Relaxed surfaces of Ba2LiBrO6 (Fm-3m)

Miller indices refer to the conventional cell with roughly a = 8.0 Å. A slab's termination, or an adsorbate's site, needn't be the most stable one. Unless it was free, the lattice is the bulk crystal's, which may come from another functional.

A (111) slab (12 Ba, 6 Br, 6 Li and 36 O atoms), relaxed in r2SCAN:
60
Lattice="5.7034 0 0 0 9.8785 0 0 0 29.7703" pbc="T T F"
Li 0 3.298 8.621
Ba 2.852 1.568 9.148
O 1.558 4.158 9.115
O 4.145 4.158 9.115
O 2.852 6.361 9.139
Ba 0 6.675 9.104
O 0 1.538 9.207
O 1.265 9.185 9.235
O 4.438 9.185 9.235
Br 2.852 4.924 10.121
Br 0 0.02 10.209
O 2.852 3.447 11.191
O 1.558 5.658 11.198
O 4.145 5.658 11.198
O 1.282 0.773 11.29
O 4.422 0.773 11.29
Ba 2.852 8.212 11.343
O 0 8.401 11.295
Ba 0 3.311 11.484
Li 2.852 1.54 12.597
Li 0 6.697 12.559
Ba 0 0 13.715
Ba 2.852 4.942 13.675
O 1.28 2.557 13.848
O 4.423 2.557 13.848
O 0 4.769 13.847
O 1.577 7.495 13.841
O 4.126 7.495 13.841
O 2.852 9.707 13.846
Br 0 3.293 14.885
Br 2.852 8.232 14.885
O 0 1.817 15.923
O 1.28 4.029 15.922
O 4.423 4.029 15.922
O 2.852 6.757 15.924
O 1.577 8.969 15.929
O 4.126 8.969 15.929
Ba 2.852 1.644 16.095
Ba 0 6.585 16.056
Li 2.852 5.046 17.174
Li 0 9.767 17.212
Ba 0 3.275 18.286
Ba 2.852 8.252 18.428
O 1.282 5.813 18.48
O 4.422 5.813 18.48
O 0 8.063 18.475
O 1.558 0.928 18.572
O 4.145 0.928 18.572
O 2.852 3.139 18.579
Br 2.852 1.662 19.649
Br 0 6.565 19.561
O 1.265 7.28 20.535
O 4.438 7.28 20.535
O 2.852 0.225 20.631
O 0 5.047 20.564
Ba 2.852 5.018 20.622
O 1.558 2.428 20.656
O 4.145 2.428 20.656
Ba 0 9.789 20.666
Li 0 3.288 21.149

A (111) slab (6 Ba, 3 Br, 3 Li and 18 O atoms), relaxed in r2SCAN with the first 10 atoms held:
30
Lattice="5.7034 0 0 -2.8517 4.9393 0 0 0 28.6062" pbc="T T F"
Ba 0 0 12.557
O -1.276 2.556 12.679
O 1.276 2.556 12.679
O 0 4.767 12.679
Br 0 3.293 13.721
O 0 1.819 14.763
O -1.276 4.03 14.763
O 1.276 4.03 14.763
Ba 2.852 1.646 14.885
Li 0 0 16.049
Ba 2.852 1.646 7.891
O 0 1.466 8.07
O -1.582 4.206 8.07
O 1.582 4.206 8.07
Br 0 0 9.024
O 1.292 0.746 10.133
O 4.411 0.746 10.133
O 2.852 3.447 10.133
Ba 0 3.293 10.169
Li 2.852 1.646 11.169
Ba 0 3.293 17.092
O 1.547 0.893 17.443
O 4.156 0.893 17.443
O 2.852 3.153 17.443
Br 2.852 1.646 18.502
Ba 0 0 19.49
O 2.852 0.143 19.547
O 1.55 2.398 19.547
O 4.154 2.398 19.547
Li 0 3.293 20.012

A (331) slab (12 Ba, 6 Br, 6 Li and 36 O atoms), relaxed in r2SCAN with the first 24 atoms held:
60
Lattice="5.7034 0 0 2.8517 12.4302 0 0 0 26.9025" pbc="T T F"
O 2.852 4.131 11.407
Ba 5.703 3.925 11.455
O 4.427 10.175 11.601
O 6.98 10.175 11.601
Li 2.852 1.963 11.918
O 1.575 6.181 12.235
O 4.128 6.181 12.235
Ba 0 0 12.381
O 5.703 12.224 12.429
Br 5.703 10.468 12.843
Ba 2.852 8.505 13.306
O 5.703 8.711 13.257
O 1.276 2.324 13.451
O 4.427 2.324 13.451
Li 5.703 6.542 13.768
O 4.427 10.76 14.086
O 6.98 10.76 14.086
Ba 2.852 4.58 14.231
O 5.703 4.374 14.279
Br 5.703 2.617 14.694
O 5.703 0.86 15.108
Ba 2.852 0.654 15.156
O 4.128 6.904 15.302
O 7.279 6.904 15.302
O 4.168 1.077 8.005
O 5.507 9.416 8.303
O 5.637 3.223 8.661
O 4.243 9.479 8.661
Ba 2.769 3.288 8.795
Li 5.649 5.044 8.781
Br 5.502 1.304 9.083
Ba 5.626 11.857 9.636
O 8.427 11.907 9.613
O 4.11 5.59 9.736
O 1.531 5.591 9.752
Li 2.963 10.051 10.166
O 1.558 1.634 10.423
O 4.489 1.671 10.456
O 2.834 7.641 10.609
Ba 5.681 7.819 10.558
Br 2.84 5.914 10.978
Li 2.85 10.872 15.39
O 1.283 2.885 15.914
O 4.445 2.897 15.932
Ba 5.698 9.051 16.14
O 2.851 9.014 16.151
Br 2.853 7.127 16.559
O 2.858 5.416 16.908
Ba 5.717 5.268 17.153
O 7.029 11.416 17.447
O 4.267 11.477 17.468
Li 2.378 3.148 17.68
O 7.288 7.479 17.746
O 4.112 7.483 17.753
O 2.849 1.135 17.907
Ba 5.641 1.441 17.878
Br 5.663 11.751 18.463
O 0.837 3.489 18.697
Ba 2.833 9.441 18.852
O 5.637 10.039 19.032

A (210) slab (12 Ba, 6 Br, 6 Li and 36 O atoms), relaxed in r2SCAN with the first 25 atoms held:
60
Lattice="8.0658 0 0 -4.0329 9.0178 0 0 0 26.4323" pbc="T T F"
O 4.033 8.211 11.318
Li 0 3.607 11.507
O 2.228 3.607 11.507
Br 4.033 3.607 11.507
O 5.838 3.607 11.507
O 0 8.022 11.696
O 4.033 5.222 12.314
Ba 2.016 0.902 12.409
Ba 6.049 0.902 12.409
O 0 5.6 12.503
O 4.033 2.8 13.122
O -1.805 7.214 13.311
Br 0 7.214 13.311
O 1.805 7.214 13.311
Li 4.033 7.214 13.311
O 0 2.611 13.5
O 0 8.829 14.118
Ba -2.016 4.509 14.212
Ba 2.016 4.509 14.212
O 0 0.189 14.307
O 0 6.407 14.925
Br 0 1.804 15.114
O 1.805 1.804 15.114
Li 4.033 1.804 15.114
O 6.261 1.804 15.114
Li 4.033 5.971 7.918
O -1.866 5.284 7.96
O 1.866 5.284 7.96
Br 0 5.51 7.995
O 0 0.967 8.191
O 0 7.024 8.761
Ba 1.99 2.681 8.911
Ba 6.076 2.681 8.911
O 4.033 7.502 8.926
O 0 4.432 9.414
Br 0 0.053 9.672
O 1.819 0.09 9.771
O 6.246 0.09 9.771
O 4.033 4.386 9.89
Li 0 8.787 9.912
O 0 1.72 10.598
Ba -2.084 6.362 10.567
Ba 2.084 6.362 10.567
O 4.033 1.975 10.657
O 4.033 6.178 15.268
O 0 3.446 15.985
O 4.033 3.718 16.016
Ba -2.018 8.106 16.117
Ba 2.018 8.106 16.117
Li 0 5.296 16.474
O 0 1.039 16.747
O 4.033 1.13 16.878
O -2.173 5.311 16.853
O 2.173 5.311 16.853
Br 4.033 5.394 16.935
Ba 2.139 2.722 17.655
Ba 5.927 2.722 17.655
O 4.033 6.933 17.661
O 0 8.954 17.748
O 4.033 4.453 18.417

A (100) slab (24 Ba, 12 Br, 12 Li and 72 O atoms), relaxed in r2SCAN:
120
Lattice="8.0658 0 0 0 16.1316 0 0 0 27.8987" pbc="T T F"
Li 4.033 4.376 7.844
Li 0 7.723 7.844
O 1.873 3.938 8.023
O 6.193 3.938 8.023
Br 0 4.085 7.971
O 0 5.784 7.969
O 4.033 6.314 7.969
Br 4.033 8.014 7.971
O 2.16 8.161 8.023
O 5.906 8.161 8.023
O 4.033 0.377 8.74
O 0 11.722 8.74
O 0 3.747 9.696
O 4.033 8.352 9.696
Ba 2.143 1.913 9.89
Ba 5.923 1.913 9.89
Ba 2.016 6.049 9.88
Ba 6.049 6.049 9.88
Ba 1.89 10.186 9.89
Ba 6.176 10.186 9.89
Ba 2.016 14.115 10.017
Ba 6.049 14.115 10.017
O 4.033 4 10.11
O 0 8.098 10.11
O 4.033 12.129 10.137
O 0 12.287 10.107
O 4.033 15.944 10.107
O 0 16.101 10.137
O 0 1.799 11.927
O 4.033 2.212 11.917
Li 0 3.851 11.937
O 2.224 4.007 11.907
Br 4.033 4.023 11.907
O 5.841 4.007 11.907
O 4.033 5.824 11.887
O 0 6.274 11.887
Br 0 8.076 11.907
O 1.808 8.092 11.907
O 6.257 8.092 11.907
Li 4.033 8.247 11.937
O 0 9.887 11.917
O 4.033 10.299 11.927
Br 0 0 11.962
Li 0 12.106 12.01
O 2.239 12.118 11.95
Br 4.033 12.098 11.962
O 5.827 12.118 11.95
O 4.033 13.907 11.97
O 0 14.323 11.97
O 1.794 16.113 11.95
Li 4.033 16.124 12.01
O 6.272 16.113 11.95
O 4.033 4.038 13.719
O 0 8.061 13.719
O 0 0.019 13.773
O 4.033 12.08 13.773
Ba 2.027 2.016 13.949
Ba 6.039 2.016 13.949
Ba 2.016 6.049 13.886
Ba 6.049 6.049 13.886
Ba 2.006 10.082 13.949
Ba 6.06 10.082 13.949
Ba 2.016 14.115 14.012
Ba 6.049 14.115 14.012
O 0 4.014 14.125
O 4.033 8.085 14.125
O 0 12.103 14.18
O 4.033 16.127 14.18
Br 0 4.033 15.937
Li 4.033 4.041 15.889
O 1.794 4.052 15.949
O 6.272 4.052 15.949
O 0 5.841 15.929
O 4.033 6.257 15.929
O 2.239 8.047 15.949
O 5.827 8.047 15.949
Li 0 8.058 15.889
Br 4.033 8.066 15.937
O 2.224 0.026 15.992
Br 4.033 0.01 15.992
O 5.841 0.026 15.992
Li 0 0.182 15.961
O 4.033 1.821 15.981
O 0 2.234 15.972
O 4.033 9.865 15.972
O 0 10.278 15.981
Li 4.033 11.917 15.961
Br 0 12.089 15.992
O 1.808 12.073 15.992
O 6.257 12.073 15.992
O 0 13.89 16.012
O 4.033 14.34 16.012
O 4.033 0.033 17.788
O 0 4.064 17.762
O 4.033 4.221 17.791
O 0 7.878 17.791
O 4.033 8.035 17.762
O 0 12.066 17.788
Ba 2.016 6.049 17.882
Ba 6.049 6.049 17.882
Ba 2.143 2.12 18.009
Ba 5.923 2.12 18.009
Ba 1.89 9.979 18.009
Ba 6.176 9.979 18.009
Ba 2.016 14.115 18.018
Ba 6.049 14.115 18.018
O 0 0.286 18.203
O 4.033 11.813 18.203
O 4.033 3.656 19.159
O 0 8.443 19.159
O 1.873 0.095 19.875
O 6.193 0.095 19.875
O 2.16 12.004 19.875
O 5.906 12.004 19.875
Br 4.033 12.151 19.928
O 4.033 13.85 19.93
O 0 14.38 19.93
Br 0 16.079 19.928
Li 0 12.442 20.054
Li 4.033 15.788 20.054
